Relaxed structures from a DFT study of the aqueous cleavage of the Hf-O bond of Hf(OH)3-OZr(OH)3 (a cluster model of doped or mixed HfO2) by HF with H3O⁺; 3 further explicit waters, its parts already together

They can include metastable forms and fragments. Learned potentials proposed many of the starting structures.

The reactants' complex (1 F, 16 H, 1 Hf, 11 O and 1 Zr atoms, charge +1, singlet), relaxed in B3LYP-D4 in a continuum of water:
30
pbc="F F F"
O 1.069 -0.333 -2.863
Zr 1.503 -0.646 -0.967
O 1.588 -1.302 1.211
O 2.356 1.324 -0.444
O -0.294 0.297 -0.244
Hf -0.817 1.477 1.464
O -1.736 2.666 2.723
O 0.408 -2.564 -1.128
O -2.781 1.143 0.542
F -2.507 0.047 -1.63
O 3.348 -1.329 -1.096
O -0.106 0.046 2.683
O 0.701 2.714 0.94
O -1.881 -2.366 -2.307
H 0.257 -0.231 -3.377
H 2.457 -1.418 1.625
H 3.283 1.398 -0.168
H -2.203 -1.455 -2.048
H 0.318 -3.1 -0.324
H -3.511 1.771 0.642
H 1.796 1.963 0.118
H -1.036 0.163 -0.893
H -0.507 -2.54 -1.581
H 4.157 -1.459 -0.584
H 0.989 -0.845 1.876
H -0.009 0.147 3.641
H 0.944 3.498 1.453
H -2.425 3.214 3.111
H -2.81 0.705 -0.394
H -2.551 -2.986 -1.982

The products' complex (1 F, 16 H, 1 Hf, 11 O and 1 Zr atoms, charge +1, singlet), relaxed in B3LYP-D4 in a continuum of water:
30
pbc="F F F"
O 0.062 3.226 2.02
Zr -0.322 1.764 0.713
O -1.313 0.891 -0.864
O -2.514 2.123 1.441
O 1.53 1.384 -0.034
Hf 0.967 -2.736 -1.027
O -0.171 -4.341 -0.646
O -0.711 3.609 -0.651
O 1.021 -1.909 1.033
F 1.085 -2.951 -3.005
O -0.281 0.102 1.915
O -0.98 -1.638 -1.069
O 1.708 -0.685 -1.56
O 2.727 -3.547 -0.594
H -0.247 4.134 2.131
H -1.995 1.26 -1.442
H -2.673 2.41 2.355
H -3.192 1.457 1.241
H -0.758 3.5 -1.615
H 1.853 -1.944 1.528
H 3.282 -3.692 0.182
H -0.959 -0.11 2.571
H -0.241 4.443 -0.487
H 0.477 -1.118 1.394
H -1.117 -0.625 -1.008
H -1.758 -2.058 -0.672
H 1.665 0.13 -0.95
H -1.127 -4.431 -0.753
H 1.618 -0.366 -2.471
H 2.366 1.717 0.321

An intermediate (1 F, 16 H, 1 Hf, 11 O and 1 Zr atoms, charge +1, singlet), relaxed in B3LYP-D4 in a continuum of water:
30
pbc="F F F"
O 0.143 -1.772 -2.047
Zr 1.355 -0.378 -1.204
O 2.447 1.091 0.185
O 0.437 1.292 -1.918
O 0.071 -0.582 0.533
Hf -1.036 0.835 1.743
O 0.69 1.906 1.922
O 2.521 -1.928 0.082
O -2.713 -0.449 0.963
F -0.782 -0.388 3.296
O 2.931 -0.54 -2.366
O -1.371 1.952 -0.188
O -2.355 2.003 2.605
O -2.413 -1.865 -1.219
H 0.359 -2.269 -2.849
H 3.235 0.755 0.64
H 0.927 2.069 -2.224
H -2.647 -2.796 -1.085
H 3.479 -2.012 -0.049
H -3.623 -0.114 0.981
H -2.256 1.896 -0.58
H -0.193 -1.502 0.688
H 2.373 -1.942 1.042
H 3.803 -0.922 -2.52
H 1.832 1.462 0.9
H -0.704 1.742 -0.924
H -3.141 2.479 2.888
H 0.704 2.853 2.119
H -2.605 -1.003 0.124
H -1.468 -1.872 -1.54

An intermediate (1 F, 16 H, 1 Hf, 11 O and 1 Zr atoms, charge +1, singlet), relaxed in B3LYP-D4 in a continuum of water:
30
pbc="F F F"
O -2.894 -1.812 -1.33
Zr -0.989 -1.255 -1.102
O -0.481 -3.405 -0.38
O -1.313 -1.182 1.183
O -1.105 0.717 -1.044
Hf -0.459 2.203 0.091
O 0.553 3.344 -1.644
O 1.191 -0.997 -0.467
O 0.368 3.953 1.399
F -1.833 3.613 -0.306
O -0.396 -1.631 -2.974
O -1.255 1.365 1.779
O 1.455 1.486 0.33
O 1.813 -3.227 1.046
H -3.619 -2.002 -0.721
H 0.353 -3.509 0.145
H -0.751 -1.72 1.76
H 2.59 -3.769 0.833
H 1.571 -1.658 0.152
H 1.052 3.748 2.058
H -1.287 -0.237 1.54
H 1.742 -3.245 2.014
H 1.412 -0.074 -0.128
H 0.46 -1.523 -3.409
H -0.466 -4.088 -1.069
H -1.043 1.667 2.673
H 2.282 1.96 0.175
H 1.287 2.92 -2.118
H -0.248 4.568 1.83
H 0.012 3.791 -2.315

An intermediate (1 F, 16 H, 1 Hf, 11 O and 1 Zr atoms, charge +1, singlet), relaxed in B3LYP-D4 in a continuum of water:
30
pbc="F F F"
O 0.407 3.696 -1.204
Zr -0.349 2.061 -0.437
O 0.697 2.455 1.597
O 1.584 0.945 -0.688
O -0.807 -0.009 0.661
Hf -0.14 -2.339 -0.232
O 0.132 -4.177 -0.912
O -1.092 1.096 -2.075
O 1.089 -2.216 1.385
F -1.859 -2.712 0.742
O -2.038 2.698 0.359
O 1.223 -1.435 -1.505
O -1.569 -1.446 -1.75
O 0.717 -0.007 2.793
H 1.205 3.989 -1.664
H 1.556 2.903 1.536
H 2.323 1.393 -1.128
H 0.393 -0.191 3.688
H -1.421 -0.455 -1.921
H 1.012 -0.882 2.405
H 1.065 -1.395 -2.46
H -1.771 -0.063 0.788
H -0.684 1.223 -2.945
H -2.644 2.51 1.087
H 0.847 1.643 2.141
H 1.513 -0.01 -1.06
H -2.518 -1.562 -1.585
H -0.354 -4.975 -0.662
H 1.894 -2.748 1.464
H -0.411 0.01 1.584
